Relaxed structures from a DFT study of an adlayer of SiH on Si-terminated NbSi2(10-12)

They can include metastable forms and reference structures, such as a clean host or a free molecule. Learned potentials proposed many of the starting structures, and made any amorphous part.

A slab (H22Nb27Si82), relaxed in rev-vdW-DF2 with the first 45 atoms held:
131
Lattice="14.3393 0 0 -4.658 10.7008 0 0 0 25" pbc="T T F"
Si 10.837 1.617 6
Si 6.56 2.243 6.037
Si -0.275 5.184 6
Si 9.787 5.81 6.037
Si 2.952 8.751 6
Si -1.325 9.377 6.037
Si 13.782 0.504 6.487
Si 2.67 4.071 6.487
Si 5.897 7.638 6.487
Nb 8.364 0.541 6.881
Si 4.105 1.081 6.863
Nb 11.592 4.108 6.881
Si 7.332 4.648 6.863
Nb 0.479 7.674 6.881
Si 10.559 8.215 6.863
Nb 0.284 2.986 7.313
Nb 3.511 6.553 7.313
Nb 6.738 10.12 7.313
Nb 1.702 0.082 7.744
Nb 4.929 3.648 7.744
Nb 8.156 7.215 7.744
Si 9.119 3.031 7.763
Si -1.993 6.598 7.763
Si 1.234 10.165 7.763
Si 12.238 1.901 8.138
Si 1.126 5.468 8.138
Si 4.353 9.035 8.138
Si 6.803 2.023 8.588
Si 2.526 2.649 8.626
Si 10.03 5.59 8.588
Si 5.753 6.216 8.626
Si -1.082 9.157 8.588
Si 8.981 9.783 8.626
Si 9.748 0.911 9.076
Si -1.364 4.478 9.076
Si 1.863 8.045 9.076
Nb 4.331 0.947 9.47
Si 0.071 1.487 9.451
Nb 7.558 4.514 9.47
Si 3.298 5.054 9.451
Nb 10.785 8.081 9.47
Si 6.525 8.621 9.451
Nb 10.589 3.393 9.901
Nb -0.523 6.96 9.901
Nb 2.704 10.526 9.901
Si 5.12 3.44 10.349
Nb 0.896 4.041 10.306
Si 8.311 7.022 10.323
Nb 4.101 7.621 10.311
Si -2.787 10.568 10.332
Nb 11.988 0.478 10.406
Si 8.203 2.261 10.697
Si 11.453 5.866 10.681
Si 0.318 9.39 10.747
Si 2.815 2.432 11.13
Si 5.972 5.971 11.136
Si 9.264 9.62 11.145
Si 12.837 3.006 11.152
Si 4.924 10.165 11.153
Si 1.701 6.59 11.262
Si 5.718 1.269 11.65
Si 9.007 4.816 11.594
Si -2.116 8.439 11.719
Si 10.382 1.888 12.017
Nb 0.419 1.435 12.063
Nb 3.614 4.976 12.092
Si -0.751 5.475 12.136
Si 2.473 9.047 12.089
Nb 6.716 8.479 12.186
Nb 3.367 0.207 12.445
Nb 9.77 7.391 12.425
Nb 6.633 3.789 12.64
Si 4.325 7.506 12.843
Nb 7.902 0.893 12.916
Si 1.02 3.92 12.862
Nb 11.182 4.469 12.864
Nb 0.099 7.909 13.02
Si 7.528 6.19 13.076
Si 11.745 0.16 13.176
Si 4.255 2.735 13.177
Si -3.585 9.754 13.398
Si 9.064 3.086 13.58
Si -1.116 3.129 13.746
Si -2.296 6.774 13.812
Si 4.875 9.849 13.847
Si 1.117 10.268 13.922
Si 1.966 1.87 14.031
Si 8.502 8.883 14.095
Si 5.186 5.322 14.22
Si 2.375 7.214 14.154
Si 13.74 0.66 14.308
Si 2.437 4.812 14.469
Si 9.616 5.885 14.514
Si 6.289 2.128 14.613
Si 6.254 7.401 14.768
Si 4.09 1.071 14.88
Si 0.363 6.107 14.986
Si 10.866 3.359 15.193
Si 7.718 4.517 15.179
Si 11.012 1.031 15.359
H 1.467 1.824 15.449
Si -0.679 8.722 15.408
Si 8.662 1.077 15.507
H 4.775 4.798 15.572
H 8.426 8.995 15.594
H 2.713 4.089 15.745
H 7.409 7.176 15.725
Si -2.879 9.486 15.659
H 13.852 0.777 15.785
Si -0.567 4.086 15.805
H 9.824 6.657 15.878
Si 4.919 8.865 15.993
H 6.195 2.372 16.099
H 6.772 5.225 16.102
Si -2.827 7.22 16.114
H 3.769 1.378 16.31
Si 2.816 7.99 16.345
Si 1.214 9.696 16.314
H 8.022 0.06 16.444
H 0.8 6.591 16.362
H -1.136 7.5 16.431
H 11.75 0.451 16.532
Si 8.98 3.156 16.561
H 0.492 3.554 16.73
H -1.804 4.265 16.666
H -3.119 10.482 16.754
H 5.701 9.382 17.162
H 11.468 6.454 17.409
H 2.772 7.019 17.489
H 1.095 10.658 17.465
H 8.906 3.364 18.054

A slab (H22Nb27Si82), relaxed in rev-vdW-DF2 with the first 45 atoms held:
131
Lattice="14.3393 0 0 -4.658 10.7008 0 0 0 25" pbc="T T F"
Si 10.837 1.617 6
Si 6.56 2.243 6.037
Si -0.275 5.184 6
Si 9.787 5.81 6.037
Si 2.952 8.751 6
Si -1.325 9.377 6.037
Si 13.782 0.504 6.487
Si 2.67 4.071 6.487
Si 5.897 7.638 6.487
Nb 8.364 0.541 6.881
Si 4.105 1.081 6.863
Nb 11.592 4.108 6.881
Si 7.332 4.648 6.863
Nb 0.479 7.674 6.881
Si 10.559 8.215 6.863
Nb 0.284 2.986 7.313
Nb 3.511 6.553 7.313
Nb 6.738 10.12 7.313
Nb 1.702 0.082 7.744
Nb 4.929 3.648 7.744
Nb 8.156 7.215 7.744
Si 9.119 3.031 7.763
Si -1.993 6.598 7.763
Si 1.234 10.165 7.763
Si 12.238 1.901 8.138
Si 1.126 5.468 8.138
Si 4.353 9.035 8.138
Si 6.803 2.023 8.588
Si 2.526 2.649 8.626
Si 10.03 5.59 8.588
Si 5.753 6.216 8.626
Si -1.082 9.157 8.588
Si 8.981 9.783 8.626
Si 9.748 0.911 9.076
Si -1.364 4.478 9.076
Si 1.863 8.045 9.076
Nb 4.331 0.947 9.47
Si 0.071 1.487 9.451
Nb 7.558 4.514 9.47
Si 3.298 5.054 9.451
Nb 10.785 8.081 9.47
Si 6.525 8.621 9.451
Nb 10.589 3.393 9.901
Nb -0.523 6.96 9.901
Nb 2.704 10.526 9.901
Nb 0.897 4.044 10.297
Si 8.303 7.024 10.317
Nb 4.102 7.624 10.303
Nb 11.992 0.475 10.409
Si 5.109 3.431 10.353
Si -2.763 10.575 10.368
Si 8.2 2.266 10.687
Si 11.446 5.864 10.678
Si 0.33 9.396 10.736
Si 12.842 3.004 11.147
Si 5.96 5.961 11.135
Si 4.923 10.167 11.146
Si 2.836 2.418 11.164
Si 9.27 9.623 11.154
Si 1.712 6.593 11.253
Si 9.001 4.817 11.589
Si 5.688 1.285 11.657
Si -2.117 8.435 11.709
Si 10.381 1.889 12.014
Nb 0.424 1.449 12.104
Nb 3.612 4.957 12.097
Si -0.739 5.466 12.134
Si 2.463 9.09 12.136
Nb 6.696 8.47 12.164
Nb 9.758 7.386 12.414
Nb 3.344 0.191 12.601
Nb 6.614 3.779 12.634
Si 1.041 3.933 12.84
Si 4.313 7.507 12.829
Nb 7.907 0.911 12.892
Nb 11.175 4.48 12.872
Nb 0.106 7.921 12.976
Si 7.522 6.18 13.07
Si 11.752 0.157 13.165
Si 4.202 2.658 13.313
Si -3.63 9.711 13.447
Si 9.053 3.105 13.559
Si -1.102 3.157 13.721
Si -2.297 6.818 13.791
Si 4.86 9.839 13.825
Si 1.066 10.4 13.899
Si 2.047 1.898 14.093
Si 2.377 7.229 14.147
Si 8.451 8.853 14.062
Si 5.157 5.303 14.225
Si 13.747 0.685 14.3
Si 2.412 4.849 14.487
Si 9.6 5.874 14.519
Si 6.202 2.083 14.591
Si 6.245 7.368 14.765
Si 0.332 6.128 14.947
Si 10.867 3.37 15.194
Si 7.664 4.476 15.151
Si 11.014 1.029 15.35
Si -0.492 8.787 15.306
Si 3.046 0.118 15.456
Si 8.658 1.095 15.462
H 1.558 2.208 15.479
H 4.769 4.768 15.579
H 8.325 8.964 15.554
H 7.399 7.138 15.722
H 13.808 0.906 15.768
Si -0.602 4.121 15.787
H 2.698 4.192 15.791
H 9.856 6.643 15.86
Si 4.951 8.863 15.973
Si -3.489 9.594 15.97
H 5.972 2.151 16.075
H 6.771 5.224 16.099
Si -2.775 7.37 16.068
H 0.678 6.68 16.326
Si 2.856 7.993 16.332
Si 1.341 9.748 16.287
H 7.981 0.063 16.373
H 3.669 1.089 16.429
H 11.746 0.453 16.528
Si 8.958 3.154 16.54
H -1.212 7.847 16.457
H 12.457 4.288 16.593
H 0.42 3.626 16.774
H 9.817 9.968 16.996
H 5.736 9.376 17.142
H -2.792 6.534 17.321
H 2.768 6.999 17.453
H 1.107 10.627 17.481
H 8.863 3.375 18.028

A slab (H23Nb27Si83), relaxed in rev-vdW-DF2 with the first 45 atoms held:
133
Lattice="14.3393 0 0 -4.658 10.7008 0 0 0 25" pbc="T T F"
Si 10.837 1.617 6
Si 6.56 2.243 6.037
Si -0.275 5.184 6
Si 9.787 5.81 6.037
Si 2.952 8.751 6
Si -1.325 9.377 6.037
Si 13.782 0.504 6.487
Si 2.67 4.071 6.487
Si 5.897 7.638 6.487
Nb 8.364 0.541 6.881
Si 4.105 1.081 6.863
Nb 11.592 4.108 6.881
Si 7.332 4.648 6.863
Nb 0.479 7.674 6.881
Si 10.559 8.215 6.863
Nb 0.284 2.986 7.313
Nb 3.511 6.553 7.313
Nb 6.738 10.12 7.313
Nb 1.702 0.082 7.744
Nb 4.929 3.648 7.744
Nb 8.156 7.215 7.744
Si 9.119 3.031 7.763
Si -1.993 6.598 7.763
Si 1.234 10.165 7.763
Si 12.238 1.901 8.138
Si 1.126 5.468 8.138
Si 4.353 9.035 8.138
Si 6.803 2.023 8.588
Si 2.526 2.649 8.626
Si 10.03 5.59 8.588
Si 5.753 6.216 8.626
Si -1.082 9.157 8.588
Si 8.981 9.783 8.626
Si 9.748 0.911 9.076
Si -1.364 4.478 9.076
Si 1.863 8.045 9.076
Nb 4.331 0.947 9.47
Si 0.071 1.487 9.451
Nb 7.558 4.514 9.47
Si 3.298 5.054 9.451
Nb 10.785 8.081 9.47
Si 6.525 8.621 9.451
Nb 10.589 3.393 9.901
Nb -0.523 6.96 9.901
Nb 2.704 10.526 9.901
Si 5.111 3.438 10.328
Nb 0.898 4.062 10.319
Si 8.301 7.024 10.343
Nb 4.103 7.628 10.325
Si -2.756 10.589 10.337
Nb 11.983 0.471 10.404
Si 8.192 2.274 10.696
Si 11.458 5.837 10.717
Si 0.337 9.419 10.715
Si 2.802 2.399 11.135
Si 5.953 5.961 11.125
Si 9.218 9.586 11.116
Si 4.923 10.142 11.149
Si 12.835 3.01 11.172
Si 1.701 6.618 11.255
Si 9.046 4.847 11.59
Si -2.11 8.426 11.634
Si 5.704 1.254 11.656
Nb 0.427 1.468 12.047
Si 10.398 1.875 12.014
Nb 3.579 4.933 12.01
Si -0.696 5.496 12.122
Si 2.46 9.067 12.114
Nb 6.675 8.435 12.179
Nb 9.764 7.392 12.535
Nb 3.372 0.159 12.633
Nb 6.632 3.776 12.563
Nb 7.897 0.878 12.917
Si 1.099 3.991 12.862
Si 4.164 7.403 12.907
Nb 0.097 7.958 12.913
Si 11.712 0.149 13.116
Si 4.268 2.758 13.149
Nb 11.219 4.462 13.116
Si 7.501 6.148 13.081
Si -3.678 9.842 13.115
Si 9.03 3.131 13.488
Si -1.017 3.044 13.711
Si -2.145 6.87 13.664
Si 4.783 9.711 13.807
Si 1.102 10.211 13.944
Si 2.003 2.032 13.981
Si 5.098 5.289 14.121
Si 8.332 8.948 14.087
Si 13.721 0.604 14.276
Si 2.139 7 14.264
Si 6.338 2.139 14.565
Si 9.492 5.729 14.572
Si 6.171 7.341 14.73
Si 4.205 1.191 14.933
Si 1.816 4.776 14.987
Si 10.683 8.121 14.956
Si 7.576 4.418 15.106
Si -2.165 9.968 15.052
Si 10.918 0.771 15.298
H 1.453 2.139 15.387
Si 11.066 3.084 15.395
Si -0.321 7.148 15.437
Si 8.615 0.989 15.482
H 4.647 4.772 15.456
Si -1.922 5.367 15.564
H 8.031 9.048 15.552
H 2.941 4.116 15.721
H 7.324 7.056 15.686
H 13.85 0.737 15.752
Si -0.16 3.818 15.813
H 1.612 0.174 15.875
H 6.315 2.479 16.044
H 9.76 6.255 15.961
Si 4.836 8.771 15.983
H 6.71 5.065 16.143
H 3.712 1.591 16.289
H 0.723 6.49 16.344
H 10.098 8.361 16.316
Si 2.708 7.965 16.361
Si 1.24 9.827 16.387
H 3.413 10.616 16.393
H 11.694 0.221 16.458
Si 8.98 3.084 16.475
H 12.135 3.077 16.49
Si -0.884 8.971 16.693
H 11.631 5.618 16.82
H -0.02 3.134 17.157
H 5.616 9.26 17.168
H 6.133 0.244 17.367
H 2.638 7.072 17.571
H 8.688 3.354 17.928
H -1.521 8.895 18.049

A slab (H23Nb27Si83), relaxed in rev-vdW-DF2 with the first 45 atoms held:
133
Lattice="14.3393 0 0 -4.658 10.7008 0 0 0 25" pbc="T T F"
Si 10.837 1.617 6
Si 6.56 2.243 6.037
Si -0.275 5.184 6
Si 9.787 5.81 6.037
Si 2.952 8.751 6
Si -1.325 9.377 6.037
Si 13.782 0.504 6.487
Si 2.67 4.071 6.487
Si 5.897 7.638 6.487
Nb 8.364 0.541 6.881
Si 4.105 1.081 6.863
Nb 11.592 4.108 6.881
Si 7.332 4.648 6.863
Nb 0.479 7.674 6.881
Si 10.559 8.215 6.863
Nb 0.284 2.986 7.313
Nb 3.511 6.553 7.313
Nb 6.738 10.12 7.313
Nb 1.702 0.082 7.744
Nb 4.929 3.648 7.744
Nb 8.156 7.215 7.744
Si 9.119 3.031 7.763
Si -1.993 6.598 7.763
Si 1.234 10.165 7.763
Si 12.238 1.901 8.138
Si 1.126 5.468 8.138
Si 4.353 9.035 8.138
Si 6.803 2.023 8.588
Si 2.526 2.649 8.626
Si 10.03 5.59 8.588
Si 5.753 6.216 8.626
Si -1.082 9.157 8.588
Si 8.981 9.783 8.626
Si 9.748 0.911 9.076
Si -1.364 4.478 9.076
Si 1.863 8.045 9.076
Nb 4.331 0.947 9.47
Si 0.071 1.487 9.451
Nb 7.558 4.514 9.47
Si 3.298 5.054 9.451
Nb 10.785 8.081 9.47
Si 6.525 8.621 9.451
Nb 10.589 3.393 9.901
Nb -0.523 6.96 9.901
Nb 2.704 10.526 9.901
Si 5.102 3.438 10.348
Nb 0.885 4.06 10.282
Si 8.303 7.02 10.339
Nb 4.102 7.614 10.303
Si -2.763 10.578 10.327
Nb 11.996 0.452 10.402
Si 8.212 2.271 10.694
Si 11.444 5.835 10.719
Si 0.336 9.407 10.73
Si 2.797 2.435 11.123
Si 12.849 2.968 11.132
Si 5.948 5.944 11.143
Si 4.931 10.127 11.139
Si 1.703 6.626 11.236
Si 9.266 9.591 11.162
Si 5.743 1.288 11.628
Si 9.037 4.837 11.593
Si -2.094 8.447 11.632
Nb 0.438 1.433 12.034
Si 10.405 1.874 12.026
Si -0.696 5.485 12.098
Si 2.465 9.088 12.149
Nb 3.518 4.965 12.184
Nb 6.695 8.418 12.171
Nb 3.378 0.23 12.485
Nb 9.769 7.358 12.499
Nb 6.622 3.757 12.607
Si 1.028 3.875 12.789
Si 4.321 7.463 12.825
Nb 7.921 0.889 12.903
Nb 0.098 7.957 12.956
Si 11.733 0.114 13.117
Nb 11.21 4.419 13.101
Si 7.524 6.138 13.097
Si 4.243 2.696 13.216
Si -3.559 9.881 13.21
Si 9.02 3.123 13.517
Si -1.071 2.938 13.64
Si -2.181 6.863 13.666
Si 4.813 9.753 13.823
Si 1.051 10.298 13.88
Si 2.326 7.065 14.033
Si 2.099 1.905 14.082
Si 8.353 8.895 14.081
Si 5.133 5.231 14.225
Si 13.739 0.583 14.291
Si 6.251 2.028 14.563
Si 9.553 5.781 14.6
Si 2.131 4.741 14.687
Si 6.224 7.282 14.798
Si -3.541 8.301 14.891
Si 0.227 6.313 15.024
Si 7.65 4.418 15.122
Si 10.933 0.726 15.323
H 1.132 2.181 15.327
Si -1.744 10.663 15.264
Si 11.162 3.038 15.447
Si -1.882 5.234 15.387
Si 8.629 1.006 15.497
Si -0.707 8.643 15.53
H 8.047 9.026 15.544
Si 0.057 3.738 15.606
H 4.761 4.635 15.56
Si 4.09 1.974 15.662
H 13.896 0.683 15.77
H 7.359 7.045 15.783
H 2.865 4.341 15.934
H 6.592 2.47 15.994
H 9.895 6.259 15.991
Si 4.886 8.756 15.964
H 1.755 0.048 16.228
H 6.788 5.044 16.175
Si 2.789 7.871 16.24
Si 1.255 9.636 16.213
H 10.263 8.513 16.268
H 3.277 10.693 16.388
H 11.715 0.164 16.474
H 12.259 2.956 16.518
Si 9.056 3.087 16.5
H 0.589 6.552 16.472
H -1.469 7.879 16.594
H -2.35 5.641 16.752
H 4.207 2.77 16.947
H 0.244 3.52 17.099
H 5.593 9.257 17.188
H 2.702 6.905 17.389
H 1.179 10.592 17.379
H 8.735 3.335 17.95

A slab (H23Nb27Si83), relaxed in rev-vdW-DF2 with the first 45 atoms held:
133
Lattice="14.3393 0 0 -4.658 10.7008 0 0 0 25" pbc="T T F"
Si 10.837 1.617 6
Si 6.56 2.243 6.037
Si -0.275 5.184 6
Si 9.787 5.81 6.037
Si 2.952 8.751 6
Si -1.325 9.377 6.037
Si 13.782 0.504 6.487
Si 2.67 4.071 6.487
Si 5.897 7.638 6.487
Nb 8.364 0.541 6.881
Si 4.105 1.081 6.863
Nb 11.592 4.108 6.881
Si 7.332 4.648 6.863
Nb 0.479 7.674 6.881
Si 10.559 8.215 6.863
Nb 0.284 2.986 7.313
Nb 3.511 6.553 7.313
Nb 6.738 10.12 7.313
Nb 1.702 0.082 7.744
Nb 4.929 3.648 7.744
Nb 8.156 7.215 7.744
Si 9.119 3.031 7.763
Si -1.993 6.598 7.763
Si 1.234 10.165 7.763
Si 12.238 1.901 8.138
Si 1.126 5.468 8.138
Si 4.353 9.035 8.138
Si 6.803 2.023 8.588
Si 2.526 2.649 8.626
Si 10.03 5.59 8.588
Si 5.753 6.216 8.626
Si -1.082 9.157 8.588
Si 8.981 9.783 8.626
Si 9.748 0.911 9.076
Si -1.364 4.478 9.076
Si 1.863 8.045 9.076
Nb 4.331 0.947 9.47
Si 0.071 1.487 9.451
Nb 7.558 4.514 9.47
Si 3.298 5.054 9.451
Nb 10.785 8.081 9.47
Si 6.525 8.621 9.451
Nb 10.589 3.393 9.901
Nb -0.523 6.96 9.901
Nb 2.704 10.526 9.901
Si 5.088 3.423 10.307
Nb 0.883 4.056 10.318
Si 8.299 7.012 10.316
Nb 4.099 7.633 10.309
Si -2.788 10.582 10.325
Nb 11.986 0.479 10.401
Si 8.22 2.268 10.702
Si 11.452 5.834 10.723
Si 0.346 9.408 10.733
Si 2.79 2.425 11.122
Si 5.981 5.998 11.123
Si 9.267 9.597 11.14
Si 12.832 2.993 11.196
Si 4.925 10.182 11.155
Si 1.7 6.623 11.259
Si 5.727 1.252 11.639
Si -2.072 8.479 11.6
Si 9.056 4.805 11.652
Nb 0.444 1.426 12.05
Si 10.362 1.988 12.144
Nb 3.599 4.981 12.092
Si -0.731 5.514 12.139
Si 2.485 9.101 12.135
Nb 6.687 8.442 12.154
Nb 6.568 3.766 12.384
Nb 9.759 7.352 12.446
Nb 3.347 0.228 12.469
Si 4.318 7.481 12.841
Nb 7.911 0.963 12.941
Si 1.079 3.91 12.872
Nb 0.113 7.978 12.966
Si 11.723 0.127 13.103
Si 4.248 2.737 13.103
Nb 11.231 4.446 13.116
Si 7.522 6.101 13.103
Si -3.583 9.689 13.386
Si -2.301 7.054 13.626
Si -1.007 3.036 13.733
Si 8.836 3.32 13.724
Si 4.844 9.854 13.845
Si 1.056 10.361 13.929
Si 8.421 8.845 14.026
Si 2.351 7.233 14.122
Si 13.741 0.549 14.221
Si 1.78 1.909 14.226
Si 5.31 5.191 14.168
Si 6.275 2.274 14.516
Si 2.472 4.858 14.475
Si 6.2 7.338 14.739
Si 9.768 6.263 14.836
Si 4.009 1.202 14.886
Si 0.327 6.083 14.911
Si 11.025 0.804 15.34
Si -1.956 5.453 15.292
Si 11.285 3.11 15.483
H 4.982 4.619 15.524
Si -0.772 8.541 15.518
H 8.211 9.011 15.498
Si 8.684 1.126 15.557
H 13.766 0.503 15.702
Si 8.324 4.598 15.665
H 7.352 7.085 15.698
Si -2.924 9.454 15.671
H 2.818 4.235 15.784
Si 0.173 2.795 15.907
H 6.39 2.618 15.976
Si 4.871 8.806 15.979
H 6.958 4.973 16.148
Si 1.119 9.717 16.243
H 0.799 6.351 16.328
Si 2.733 8.016 16.321
H 8.04 0.069 16.441
H 3.84 1.448 16.355
H 12.543 3.174 16.419
H 1.686 0.038 16.456
H 11.735 0.173 16.507
H -1.07 7.465 16.544
H 0.597 4.067 16.586
Si 10.163 7.739 16.69
H -2.274 5.489 16.754
Si 9.379 2.999 16.89
H -0.01 1.832 17.042
H 5.651 9.267 17.174
H 8.869 8.145 17.334
H 1.089 10.692 17.392
H 2.676 7.053 17.472
H 10.974 7.086 17.768
H 9.53 2.953 18.385

A slab (H23Nb27Si83), relaxed in rev-vdW-DF2 with the first 45 atoms held:
133
Lattice="14.3393 0 0 -4.658 10.7008 0 0 0 25" pbc="T T F"
Si 10.837 1.617 6
Si 6.56 2.243 6.037
Si -0.275 5.184 6
Si 9.787 5.81 6.037
Si 2.952 8.751 6
Si -1.325 9.377 6.037
Si 13.782 0.504 6.487
Si 2.67 4.071 6.487
Si 5.897 7.638 6.487
Nb 8.364 0.541 6.881
Si 4.105 1.081 6.863
Nb 11.592 4.108 6.881
Si 7.332 4.648 6.863
Nb 0.479 7.674 6.881
Si 10.559 8.215 6.863
Nb 0.284 2.986 7.313
Nb 3.511 6.553 7.313
Nb 6.738 10.12 7.313
Nb 1.702 0.082 7.744
Nb 4.929 3.648 7.744
Nb 8.156 7.215 7.744
Si 9.119 3.031 7.763
Si -1.993 6.598 7.763
Si 1.234 10.165 7.763
Si 12.238 1.901 8.138
Si 1.126 5.468 8.138
Si 4.353 9.035 8.138
Si 6.803 2.023 8.588
Si 2.526 2.649 8.626
Si 10.03 5.59 8.588
Si 5.753 6.216 8.626
Si -1.082 9.157 8.588
Si 8.981 9.783 8.626
Si 9.748 0.911 9.076
Si -1.364 4.478 9.076
Si 1.863 8.045 9.076
Nb 4.331 0.947 9.47
Si 0.071 1.487 9.451
Nb 7.558 4.514 9.47
Si 3.298 5.054 9.451
Nb 10.785 8.081 9.47
Si 6.525 8.621 9.451
Nb 10.589 3.393 9.901
Nb -0.523 6.96 9.901
Nb 2.704 10.526 9.901
Si 5.113 3.44 10.347
Nb 0.889 4.058 10.273
Si 8.311 7.016 10.342
Nb 4.101 7.614 10.307
Si -2.756 10.58 10.334
Nb 11.987 0.461 10.397
Si 8.201 2.269 10.694
Si 11.439 5.833 10.711
Si 0.342 9.408 10.739
Si 2.796 2.414 11.149
Si 12.846 2.968 11.13
Si 5.954 5.956 11.135
Si 9.232 9.587 11.116
Si 4.934 10.131 11.135
Si 1.697 6.624 11.223
Si 9.046 4.824 11.594
Si -2.091 8.426 11.647
Si 5.723 1.263 11.653
Nb 0.44 1.436 12.031
Si 10.409 1.867 12.017
Si -0.734 5.5 12.058
Si 2.5 9.045 12.115
Nb 3.503 4.987 12.207
Nb 6.721 8.432 12.171
Nb 9.788 7.374 12.535
Nb 3.372 0.198 12.605
Nb 6.641 3.775 12.595
Si 0.983 3.943 12.759
Si 4.361 7.457 12.832
Nb 7.922 0.876 12.918
Nb 0.112 7.951 12.977
Si 11.701 0.129 13.134
Nb 11.241 4.411 13.09
Si 7.52 6.143 13.073
Si -3.649 9.83 13.135
Si 4.276 2.76 13.175
Si 9.046 3.116 13.506
Si -1.052 2.929 13.651
Si -2.139 6.817 13.699
Si 4.81 9.737 13.825
Si 1.155 10.238 13.897
Si 1.967 2.014 14.035
Si 2.353 6.978 14.008
Si 8.36 8.935 14.088
Si 5.155 5.239 14.231
Si 13.729 0.584 14.278
Si 6.36 2.134 14.593
Si 9.565 5.707 14.569
Si 2.138 4.588 14.725
Si 6.265 7.29 14.786
Si 4.228 1.169 14.937
Si 0.26 6.264 15.009
Si 10.707 8.065 14.967
Si -2.179 10.002 15.025
Si 7.675 4.416 15.153
Si 10.915 0.721 15.337
H 1.405 1.819 15.432
Si 11.12 3.031 15.441
Si -1.826 5.157 15.411
Si 8.613 0.989 15.511
Si 0.03 3.669 15.644
H 4.795 4.631 15.563
H 8.074 9.072 15.554
H 7.431 7.069 15.741
Si -0.618 8.522 15.731
H 13.886 0.681 15.757
H 10.006 6.235 15.926
H 2.946 4.321 15.966
Si 4.915 8.741 15.962
H 6.356 2.453 16.078
H 1.784 0 16.159
H 6.789 5.077 16.165
Si 2.835 7.806 16.208
H 3.754 1.533 16.311
H 10.163 8.373 16.329
Si 1.321 9.61 16.251
H 3.304 10.663 16.416
H 11.702 0.196 16.503
H 12.212 2.932 16.518
Si 9.036 3.068 16.526
H 0.639 6.506 16.457
H -2.316 5.617 16.751
H -1.357 7.766 16.808
H 0.279 3.175 17.061
H 5.596 9.25 17.197
H 2.741 6.879 17.388
H 1.302 10.526 17.447
H 8.763 3.301 17.988
